Relaxed structures from a DFT study of these cases:
- an O vacancy near the interface of amorphous HfO2 on amorphous InGaZnO4
- an O vacancy with Mg in place of Hf beside it near the interface of amorphous HfO2 on amorphous InGaZnO4

They can include metastable forms and reference structures, such as a clean host or a free molecule. Learned potentials proposed many of the starting structures, and made any amorphous part.

A periodic cell (Ga20Hf39In20MgO159Zn20, charge -4), relaxed in r2SCAN:
259
Lattice="11 0 0 0 11 0 0 0 26.3517" pbc="T T T"
O 7.898 1.079 0.03
O 6.061 8.388 0.08
In 1.735 9.301 0.236
O 5.188 0.073 0.435
O 4.37 5.699 0.403
O 3.452 8.256 0.649
Ga 0.821 4.327 0.711
O 10.315 5.558 0.82
In 9.575 2.116 0.945
Zn 5.239 2.019 1.009
O 0.242 7.916 1.103
O 7.605 9.804 1.505
Zn 6.967 7.481 1.587
O 7.172 5.416 1.685
In 4.853 9.563 1.816
O 0.734 10.272 1.815
In 1.868 1.027 1.922
O 0.69 2.803 1.943
In 9.68 9.552 1.864
O 1.82 5.348 1.958
Zn 7.283 0.608 2.1
O 3.645 2.14 2.178
Ga 8.987 5.505 2.219
In 3.66 6.568 2.213
O 8.792 7.466 2.233
O 6.642 2.417 2.327
Ga 0.681 6.769 2.49
O 9.282 0.785 2.634
O 9.216 3.646 2.642
O 5.367 7.749 2.777
O 3.194 10.43 2.8
Zn 2.975 3.763 2.919
Zn 6.235 4.19 2.977
O 2.022 7.821 3.111
O 4.516 4.887 3.399
O 5.834 10.854 3.383
O 10.448 5.934 3.605
Ga 1.612 9.6 3.581
Zn 4.215 0.919 3.72
In 0.1 3.831 3.8
Zn 8.183 2.454 3.917
O 10.361 9.253 3.906
O 1.216 0.582 4.076
O 7.674 5.987 4.493
In 9.131 7.592 4.524
In 10.188 0.336 4.614
O 1.991 3.995 4.571
In 5.78 7.201 4.775
Ga 6.819 10.389 4.846
O 7.309 8.666 4.948
O 6.752 3.31 4.984
O 3.663 6.758 4.95
O 8.154 0.694 5.209
O 10.178 2.607 5.191
O 3.71 1.693 5.39
O 2.079 9.396 5.422
In 3.692 4.731 5.586
Ga 7.282 4.827 5.884
In 2.019 0.581 6.103
Zn 5.38 2.216 6.085
Ga 2.998 7.963 6.122
O 5.948 0.093 6.319
O 5.671 5.628 6.33
O 9.928 7.491 6.474
O 10.97 10.69 6.492
O 4.766 8.448 6.683
Zn 0.402 8.754 6.819
Ga 10.637 3.032 6.949
Ga 7.721 0.974 7.088
O 0.081 4.747 7.433
O 8.346 4.885 7.387
O 1.832 7.4 7.41
Ga 4.864 10.121 7.464
O 0.998 1.892 7.605
O 3.277 4.472 7.621
Ga 9.769 6.083 7.608
O 6.466 2.26 7.682
O 3.117 10.651 7.715
O 9.194 2.144 7.764
Zn 5.548 6.959 7.757
O 8.45 10.555 8.012
Zn 1.745 5.581 8.132
In 10.394 0.339 8.431
O 7.186 7.29 8.711
O 0.581 9.469 8.85
In 7.801 3.458 8.921
O 5.742 10.389 9.03
Zn 2.064 2.205 9.152
Ga 4.177 4.508 9.31
O 4.495 6.436 9.283
In 7.561 9.214 9.301
Ga 2.359 9.942 9.287
O 10.219 6.637 9.354
Zn 5.512 1.347 9.451
O 3.964 2.625 9.543
O 6.064 4.467 10.016
O 3.649 8.87 10.028
O 2.399 5.358 10.14
Ga 10.879 8.277 10.12
O 7.193 1.906 10.247
O 2.186 0.429 10.286
O 10.145 0.871 10.378
In 6.31 6.592 10.559
Ga 3.125 7.111 10.577
O 9.274 9.041 10.617
O 8.863 3.93 10.678
Ga 9.605 5.594 10.804
O 1.424 2.687 10.955
O 1.399 7.905 11.108
O 6.471 8.768 11.128
Ga 4.892 9.819 11.144
O 5.075 0.634 11.328
In 8.415 0.752 11.413
Zn 0.665 0.754 11.58
In 3.424 1.822 11.578
Zn 6.81 3.371 11.632
O 8.162 6.429 11.623
Ga 1.635 4.353 11.689
O 0.027 5.285 11.86
O 4.532 6.737 11.918
O 3.509 3.901 12.111
In 8.544 8.455 12.562
O 0.487 10.074 12.64
O 4.19 9.415 12.823
O 7.733 2.108 12.947
Ga 4.443 5.194 12.895
Ga 1.03 8.339 13.024
In 9.548 3.481 13.076
O 6.182 4.513 13.125
O 8.187 10.527 13.06
O 10.663 1.649 13.252
O 10.33 7.616 13.301
O 2.649 1.055 13.357
Zn 5.434 8.176 13.478
O 1.238 3.972 13.595
Zn 7.785 5.784 13.575
O 2.027 6.738 13.56
Mg 0.233 5.825 13.833
O 7.157 7.601 13.838
Zn 10.275 10.729 13.921
Zn 3.159 10.312 14.151
Hf 1.4 2.209 14.406
Hf 7.45 0.936 14.655
O 4.329 5.473 14.737
O 1.829 8.856 14.848
O 5.692 2.262 15.117
Hf 5.81 4.238 15.34
Hf 2.965 7.01 15.324
O 4.671 8.137 15.346
O 9.004 10.867 15.443
O 7.545 5.135 15.478
O 0.704 0.339 15.563
O 8.514 2.379 15.667
O 10.424 5.893 15.728
O 6.104 10.815 15.729
O 2.897 2.573 15.835
O 0.124 2.842 15.954
O 3.419 10.69 16.079
Hf 9.335 4.303 16.194
O 1.988 5.445 16.215
Hf 4.504 1.278 16.509
Hf 10.057 1.171 16.564
Hf 5.768 9.046 16.742
Hf 1.29 9.725 16.711
O 7.461 8.061 16.946
O 10.751 8.239 17.105
O 2.354 7.865 17.201
O 5.57 4.38 17.317
Hf 1.859 3.476 17.418
Hf 0.605 6.393 17.39
O 10.941 4.373 17.704
O 10.475 10.612 17.844
O 8.39 4.712 17.902
O 5.861 1.501 18.033
O 5.057 7.428 17.951
Hf 9.027 8.786 18.122
O 3.52 2.369 18.243
Hf 6.713 6.168 18.169
O 9.35 2.01 18.29
O 2.254 10.312 18.352
O 5.094 9.941 18.53
O 1.078 2.064 18.649
O 7.949 10.44 18.561
O 2.179 5.124 18.733
Hf 3.497 8.54 19.02
Hf 5.253 3.266 19.13
O 8.113 7.237 19.213
Hf 9.835 3.797 19.299
O 10.594 6.192 19.309
Hf 9.645 0.44 19.637
Hf 2.532 0.916 19.643
Hf 6.288 0.266 19.722
O 5.818 5.361 19.714
O 1.647 7.833 19.758
O 9.962 9.001 19.967
O 6.856 2.566 20.16
O 4.556 1.3 20.357
Hf 1.356 5.809 20.39
O 8.594 4.81 20.478
O 0.497 0.224 20.604
O 2.972 9.973 20.629
O 4.239 7.636 20.67
O 9.673 2.229 20.756
O 4.207 3.839 20.788
O 0.358 4.089 20.775
O 8.081 0.201 20.925
Hf 9.254 6.7 20.891
Hf 0.773 9.179 21.06
O 2.263 2.042 21.382
O 5.976 9.927 21.438
Hf 4.65 5.745 21.584
Hf 7.563 3.582 21.75
O 0.114 7.075 21.789
Hf 0.366 2.267 21.869
O 7.922 7.836 21.867
O 2.533 5.962 22
Hf 4.165 9.246 22.242
Hf 4.129 2.351 22.303
O 6.491 5.223 22.272
Hf 7.888 9.793 22.383
O 2.064 8.723 22.619
O 10.066 9.585 22.554
O 4.03 0.249 22.829
O 8.918 5.576 22.82
O 6.17 2.455 22.864
O 5.076 7.393 23.082
O 8.747 2.863 23.242
O 4.129 4.302 23.201
O 0.593 0.82 23.435
O 0.414 3.406 23.524
Hf 1.503 6.993 23.456
Hf 7.234 6.73 23.553
O 8.506 0.116 24.002
O 7.227 8.784 24.096
O 3.25 2.136 24.285
Hf 9.668 4.43 24.35
Hf 10.387 10.416 24.377
O 6.114 0.332 24.547
O 3.967 9.28 24.493
Hf 7.324 2.004 24.563
O 0.072 6.027 24.587
O 2.929 6.353 24.695
Hf 4.117 0.256 24.862
O 5.884 5.846 24.869
O 0.594 8.627 24.878
Hf 1.183 2.054 24.994
Hf 3.957 4.343 25.167
O 8.481 6.391 25.202
Hf 4.574 7.418 25.304
O 8.151 3.676 25.524
O 5.521 3.067 25.729
Hf 7.248 10.04 25.781
O 10.796 0.778 25.905
O 10.688 3.304 25.901
Hf 10.136 7.274 25.873
O 9.284 9.251 25.892
O 2.206 3.7 25.983
O 2.375 0.383 26.085
Zn 6.745 4.798 26.275

A periodic cell (Ga20Hf39In20MgO159Zn20, charge -3, net moment 1 μB), relaxed in r2SCAN:
259
Lattice="11 0 0 0 11 0 0 0 26.3517" pbc="T T T"
O 7.888 1.073 0.045
O 6.054 8.396 0.098
In 1.731 9.31 0.235
O 5.189 0.081 0.448
O 4.37 5.706 0.426
Ga 0.837 4.335 0.716
O 3.442 8.261 0.663
In 9.56 2.135 0.926
O 10.342 5.582 0.858
Zn 5.239 2.024 1.004
O 0.22 7.944 1.112
O 7.614 9.797 1.519
Zn 6.968 7.484 1.591
O 7.171 5.416 1.692
In 4.849 9.563 1.815
O 0.737 10.286 1.828
In 1.872 1.036 1.913
In 9.684 9.558 1.862
O 0.713 2.822 1.963
O 1.827 5.357 1.972
Zn 7.276 0.607 2.083
O 3.648 2.146 2.182
Ga 8.985 5.509 2.231
In 3.65 6.58 2.225
O 6.636 2.42 2.338
O 8.784 7.462 2.269
Ga 0.661 6.769 2.477
O 9.274 0.817 2.64
O 9.217 3.654 2.646
O 5.365 7.75 2.785
O 3.197 10.438 2.806
Zn 2.959 3.766 2.905
Zn 6.22 4.195 2.966
O 1.999 7.824 3.113
O 4.506 4.873 3.432
O 5.837 10.858 3.384
O 10.451 5.933 3.622
Ga 1.613 9.608 3.574
Zn 4.219 0.926 3.715
In 0.097 3.838 3.8
Zn 8.167 2.446 3.891
O 10.348 9.271 3.91
O 1.221 0.601 4.082
O 7.668 5.99 4.508
In 9.129 7.597 4.524
In 10.193 0.352 4.61
O 1.989 4 4.572
In 5.786 7.206 4.777
Ga 6.826 10.39 4.84
O 3.666 6.786 4.926
O 6.749 3.301 4.986
O 7.309 8.668 4.956
O 8.159 0.693 5.211
O 10.184 2.615 5.192
O 3.721 1.719 5.383
O 2.088 9.415 5.412
In 3.665 4.771 5.571
Ga 7.27 4.82 5.884
In 2.028 0.587 6.097
Zn 5.401 2.181 6.08
Ga 2.999 7.98 6.109
O 5.947 0.089 6.31
O 5.652 5.619 6.318
O 9.923 7.489 6.472
O 10.974 10.692 6.486
O 4.769 8.445 6.676
Zn 0.397 8.753 6.816
Ga 10.641 3.03 6.95
Ga 7.734 0.967 7.09
O 0.078 4.747 7.424
O 8.343 4.878 7.376
O 1.829 7.391 7.377
Ga 4.87 10.116 7.462
O 1.01 1.894 7.588
O 3.283 4.474 7.591
Ga 9.763 6.081 7.606
O 6.479 2.256 7.672
O 3.122 10.649 7.702
O 9.203 2.137 7.762
Zn 5.544 6.952 7.752
O 8.458 10.544 8.003
Zn 1.743 5.579 8.128
In 10.399 0.328 8.427
O 7.183 7.285 8.699
O 0.586 9.457 8.835
In 7.804 3.453 8.919
O 5.755 10.393 9.015
Zn 2.063 2.194 9.147
Ga 4.176 4.502 9.299
O 4.494 6.426 9.271
O 10.216 6.633 9.346
In 7.562 9.208 9.297
Ga 2.361 9.937 9.28
Zn 5.516 1.344 9.455
O 3.965 2.623 9.519
O 6.067 4.461 9.998
O 3.657 8.865 10.008
O 2.392 5.353 10.108
Ga 10.881 8.272 10.116
O 7.201 1.897 10.243
O 2.182 0.425 10.27
O 10.158 0.865 10.368
In 6.309 6.586 10.555
Ga 3.125 7.105 10.566
O 9.275 9.039 10.605
O 8.866 3.931 10.662
Ga 9.607 5.593 10.806
O 1.425 2.683 10.941
O 1.406 7.905 11.094
O 6.468 8.764 11.113
Ga 4.888 9.812 11.145
O 5.061 0.629 11.313
In 8.439 0.766 11.421
Zn 0.672 0.746 11.583
In 3.42 1.825 11.572
Zn 6.814 3.372 11.629
O 8.16 6.428 11.616
Ga 1.632 4.349 11.676
O 0.037 5.293 11.849
O 4.527 6.733 11.9
O 3.512 3.91 12.077
In 8.549 8.458 12.558
O 0.48 10.062 12.63
O 4.185 9.409 12.82
O 7.732 2.111 12.944
Ga 4.438 5.195 12.89
Ga 1.031 8.33 13.022
O 8.181 10.527 13.048
In 9.549 3.473 13.087
O 6.179 4.516 13.112
O 10.661 1.639 13.241
O 2.64 1.05 13.343
O 10.33 7.606 13.287
Zn 5.434 8.184 13.488
O 1.243 3.962 13.581
Zn 7.775 5.789 13.572
O 2.03 6.734 13.552
Mg 0.237 5.816 13.831
O 7.157 7.608 13.829
Zn 10.289 10.722 13.931
Zn 3.155 10.309 14.151
Hf 1.4 2.204 14.408
Hf 7.449 0.931 14.653
O 4.327 5.47 14.729
O 1.825 8.851 14.845
O 5.69 2.26 15.114
Hf 5.808 4.236 15.34
Hf 2.963 7.008 15.323
O 4.672 8.134 15.35
O 9.002 10.864 15.438
O 7.548 5.124 15.465
O 0.698 0.332 15.558
O 8.514 2.376 15.663
O 10.422 5.886 15.726
O 6.103 10.812 15.728
O 2.895 2.568 15.831
O 0.121 2.837 15.95
O 3.414 10.689 16.076
Hf 9.332 4.299 16.202
O 1.985 5.443 16.211
Hf 4.504 1.274 16.508
Hf 10.054 1.167 16.566
Hf 5.769 9.043 16.747
Hf 1.289 9.72 16.713
O 7.461 8.058 16.951
O 10.749 8.235 17.108
O 2.353 7.863 17.2
O 5.571 4.382 17.316
Hf 1.857 3.472 17.418
Hf 0.604 6.387 17.389
O 10.94 4.368 17.704
O 10.473 10.609 17.847
O 8.387 4.716 17.908
O 5.859 1.499 18.033
O 5.056 7.427 17.957
Hf 9.027 8.783 18.127
O 3.52 2.368 18.241
Hf 6.712 6.168 18.178
O 9.352 2.015 18.291
O 2.254 10.307 18.354
O 5.093 9.94 18.532
O 1.079 2.058 18.648
O 7.951 10.439 18.565
O 2.177 5.12 18.732
Hf 3.498 8.536 19.023
Hf 5.249 3.264 19.128
O 8.111 7.237 19.219
Hf 9.835 3.805 19.306
O 10.594 6.181 19.317
Hf 9.642 0.446 19.637
Hf 2.532 0.912 19.642
Hf 6.286 0.265 19.723
O 5.819 5.356 19.722
O 1.649 7.828 19.761
O 9.964 8.982 19.975
O 6.852 2.559 20.159
O 4.553 1.298 20.359
Hf 1.359 5.804 20.392
O 8.6 4.815 20.498
O 0.491 0.223 20.61
O 2.967 9.97 20.634
O 4.241 7.635 20.678
O 9.669 2.232 20.759
O 4.208 3.837 20.794
O 0.365 4.082 20.781
O 8.081 0.198 20.929
Hf 9.256 6.713 20.897
Hf 0.776 9.175 21.061
O 2.262 2.036 21.385
O 5.973 9.929 21.445
Hf 4.652 5.743 21.589
Hf 7.551 3.578 21.744
O 0.119 7.074 21.796
Hf 0.366 2.261 21.866
O 7.913 7.839 21.874
O 2.535 5.958 22.006
Hf 4.163 9.243 22.245
Hf 4.126 2.348 22.305
O 6.493 5.223 22.283
Hf 7.881 9.796 22.388
O 2.065 8.72 22.626
O 10.06 9.585 22.566
O 4.027 0.246 22.836
O 8.925 5.601 22.842
O 6.166 2.449 22.871
O 5.076 7.394 23.095
O 8.734 2.876 23.245
O 4.131 4.3 23.209
O 0.596 0.82 23.445
O 0.406 3.402 23.529
Hf 1.508 6.989 23.456
Hf 7.233 6.732 23.56
O 8.503 0.126 24.011
O 7.231 8.783 24.11
O 3.249 2.135 24.294
Hf 9.674 4.427 24.344
Hf 10.385 10.423 24.377
O 3.96 9.28 24.508
O 6.113 0.328 24.555
Hf 7.32 2.001 24.563
O 0.076 6.026 24.598
O 2.931 6.351 24.707
Hf 4.115 0.256 24.864
O 5.881 5.845 24.882
O 0.593 8.633 24.885
Hf 1.186 2.063 24.996
Hf 3.968 4.349 25.173
O 8.475 6.385 25.233
Hf 4.57 7.42 25.312
O 8.181 3.652 25.556
O 5.535 3.071 25.733
Hf 7.25 10.038 25.786
O 10.792 0.796 25.916
O 10.704 3.326 25.916
Hf 10.137 7.277 25.871
O 9.285 9.258 25.901
O 2.223 3.698 25.998
O 2.374 0.385 26.099
Zn 6.777 4.804 26.268

A periodic cell (Ga20Hf39In20MgO159Zn20), relaxed in r2SCAN:
259
Lattice="11 0 0 0 11 0 0 0 26.3517" pbc="T T T"
O 7.88 1.05 0.059
O 6.05 8.404 0.116
In 1.718 9.324 0.236
O 4.378 5.706 0.438
O 5.182 0.095 0.467
Ga 0.875 4.34 0.724
O 3.431 8.27 0.667
In 9.538 2.164 0.891
O 10.387 5.611 0.896
Zn 5.225 2.033 0.989
O 0.203 7.974 1.126
O 7.633 9.787 1.537
Zn 6.969 7.498 1.6
O 7.179 5.433 1.675
In 4.838 9.57 1.814
In 1.882 1.05 1.907
In 9.693 9.553 1.868
O 0.738 10.303 1.86
O 0.748 2.845 1.992
O 1.838 5.364 2.006
Zn 7.259 0.608 2.058
O 3.656 2.167 2.204
Ga 8.991 5.525 2.232
In 3.631 6.602 2.193
O 6.613 2.437 2.346
O 8.776 7.463 2.319
Ga 0.645 6.777 2.478
O 9.226 3.682 2.638
O 9.242 0.891 2.667
O 5.343 7.754 2.791
O 3.202 10.456 2.83
Zn 2.961 3.784 2.927
Zn 6.175 4.224 2.882
O 1.986 7.83 3.135
O 5.848 10.866 3.398
O 4.509 4.906 3.49
Ga 1.625 9.621 3.58
Zn 4.235 0.946 3.71
O 10.455 5.944 3.656
Zn 8.148 2.454 3.824
In 0.099 3.857 3.793
O 10.311 9.298 3.941
O 1.219 0.626 4.098
O 7.634 5.994 4.504
In 9.109 7.604 4.539
In 10.19 0.384 4.605
O 1.989 3.994 4.608
In 5.756 7.173 4.756
Ga 6.833 10.373 4.844
O 6.784 3.253 5.024
O 3.646 6.812 5
O 7.266 8.64 5.005
O 8.173 0.657 5.243
O 10.189 2.656 5.202
O 3.738 1.744 5.393
O 2.079 9.45 5.44
In 3.621 4.803 5.605
Ga 7.257 4.811 5.856
Zn 5.446 2.145 6.042
In 2.018 0.629 6.082
Ga 2.983 8.023 6.161
O 5.968 0.085 6.327
O 5.627 5.578 6.336
O 9.894 7.529 6.508
O 10.968 10.747 6.515
O 4.745 8.468 6.746
Zn 0.361 8.813 6.799
Ga 10.611 3.096 6.947
Ga 7.757 0.969 7.091
O 8.345 4.901 7.335
O 1.798 7.477 7.442
O 0.068 4.8 7.459
Ga 4.875 10.147 7.48
O 0.984 1.944 7.595
O 3.229 4.5 7.643
Ga 9.741 6.119 7.643
O 6.465 2.232 7.693
Zn 5.572 6.957 7.733
O 3.146 10.769 7.719
O 9.199 2.163 7.768
O 8.483 10.608 8.103
Zn 1.715 5.66 8.162
In 10.415 0.425 8.465
O 7.223 7.249 8.691
In 7.739 3.512 8.863
O 0.58 9.577 8.887
Zn 2.129 2.354 9.03
O 5.768 10.414 9.039
Ga 4.202 4.551 9.31
O 4.514 6.461 9.272
In 7.574 9.182 9.261
Ga 2.369 10.036 9.252
Zn 5.553 1.393 9.428
O 10.266 6.709 9.389
O 3.976 2.665 9.526
O 6.092 4.471 9.991
O 3.639 8.941 9.981
Ga 10.906 8.358 10.133
O 2.395 5.476 10.164
O 2.1 0.51 10.285
O 7.252 1.974 10.265
O 9.178 4.025 10.257
O 10.135 0.96 10.495
In 6.314 6.593 10.554
Ga 3.166 7.194 10.573
O 9.263 9.065 10.606
O 1.417 2.936 10.789
Ga 9.655 5.706 10.848
O 1.416 7.924 11.117
O 6.479 8.771 11.072
Ga 4.932 9.858 11.079
O 5.068 0.69 11.274
In 8.262 0.647 11.452
In 3.384 1.839 11.544
In 10.437 2.871 11.483
O 8.136 6.35 11.649
Zn 0.797 0.289 11.715
Zn 6.669 3.234 11.729
Ga 1.812 4.519 11.745
O 10.913 4.969 11.948
O 4.556 6.769 11.904
O 3.622 3.918 12.008
In 8.666 8.434 12.583
O 0.175 9.777 12.649
O 4.207 9.459 12.749
Ga 4.441 5.239 12.914
O 7.602 2.014 12.961
Ga 1.001 8.132 13.037
O 10.719 1.557 13.09
O 6.167 4.537 13.064
O 8.171 10.448 13.074
O 2.468 0.91 13.176
O 10.336 7.283 13.152
O 2.089 6.524 13.446
O 1.385 3.838 13.529
Zn 7.598 5.9 13.548
Zn 5.456 8.28 13.474
O 7.182 7.721 13.834
Mg 0.323 5.585 13.911
Zn 10.193 10.721 13.966
Zn 3.16 10.243 14.118
Hf 1.365 2.109 14.418
Hf 7.384 0.922 14.676
O 1.816 8.703 14.734
O 4.383 5.41 14.756
O 5.608 2.216 15.12
O 7.718 4.909 15.186
Hf 5.878 4.162 15.33
Hf 2.986 6.943 15.303
O 4.676 8.097 15.314
O 0.613 0.232 15.465
O 8.915 10.804 15.46
O 8.428 2.3 15.736
O 10.397 5.728 15.666
O 6.007 10.764 15.709
O 2.846 2.449 15.81
O 0.042 2.751 15.88
O 3.283 10.64 16.007
O 1.957 5.39 16.128
Hf 9.321 4.162 16.251
Hf 4.476 1.174 16.523
Hf 10 1.083 16.573
Hf 5.804 8.969 16.739
Hf 1.305 9.668 16.688
O 7.484 7.968 16.949
O 2.356 7.813 17.139
O 10.745 8.156 17.057
O 5.687 4.396 17.281
Hf 0.588 6.31 17.347
Hf 1.871 3.407 17.419
O 10.956 4.287 17.695
O 10.506 10.547 17.824
O 8.386 4.718 17.887
O 5.063 7.398 17.944
O 5.872 1.476 18.003
Hf 9.054 8.736 18.126
O 3.547 2.354 18.214
Hf 6.735 6.155 18.233
O 9.38 1.984 18.293
O 2.259 10.261 18.323
O 5.085 9.933 18.46
O 7.972 10.398 18.527
O 1.108 1.988 18.607
O 2.179 5.098 18.672
Hf 3.512 8.502 19.014
Hf 5.271 3.232 19.116
O 8.134 7.223 19.25
Hf 9.869 3.771 19.338
O 10.606 6.128 19.298
Hf 9.674 0.395 19.643
Hf 2.552 0.861 19.646
Hf 6.308 0.242 19.7
O 5.824 5.318 19.739
O 1.667 7.797 19.731
O 9.994 8.982 19.958
O 6.863 2.517 20.144
O 4.567 1.264 20.33
Hf 1.385 5.782 20.362
O 8.613 4.779 20.5
O 0.528 0.191 20.604
O 2.989 9.937 20.609
O 4.258 7.606 20.664
O 9.706 2.187 20.761
O 4.23 3.8 20.786
O 0.402 4.045 20.762
O 8.1 0.164 20.902
Hf 9.276 6.679 20.919
Hf 0.801 9.142 21.051
O 2.282 2.005 21.366
O 5.986 9.909 21.419
Hf 4.662 5.713 21.598
Hf 7.537 3.55 21.74
O 0.148 7.053 21.771
Hf 0.395 2.225 21.873
O 7.934 7.823 21.877
O 2.546 5.926 21.99
Hf 4.185 9.22 22.238
Hf 4.137 2.322 22.301
O 6.51 5.203 22.293
Hf 7.891 9.78 22.384
O 2.088 8.692 22.613
O 10.068 9.576 22.562
O 4.041 0.223 22.828
O 8.953 5.607 22.845
O 6.17 2.414 22.867
O 5.09 7.38 23.091
O 4.145 4.278 23.205
O 8.717 2.886 23.25
Hf 1.532 6.962 23.445
O 0.62 0.804 23.454
O 0.41 3.384 23.528
Hf 7.25 6.72 23.559
O 8.507 0.12 24.009
O 7.241 8.765 24.113
O 3.258 2.114 24.29
Hf 9.697 4.41 24.339
Hf 10.393 10.417 24.37
O 3.966 9.264 24.507
O 6.116 0.306 24.567
Hf 7.317 1.983 24.569
O 0.096 6.016 24.598
O 2.954 6.334 24.703
Hf 4.121 0.238 24.859
O 5.892 5.838 24.888
O 0.605 8.63 24.886
Hf 1.203 2.061 25.004
Hf 3.996 4.344 25.171
O 8.492 6.35 25.249
Hf 4.58 7.417 25.309
O 8.241 3.599 25.605
O 5.567 3.067 25.724
Hf 7.266 10.02 25.787
O 10.788 0.808 25.92
O 10.745 3.347 25.93
Hf 10.156 7.271 25.862
O 9.293 9.248 25.901
O 2.262 3.683 26.019
O 2.379 0.383 26.117
Zn 6.847 4.813 26.235
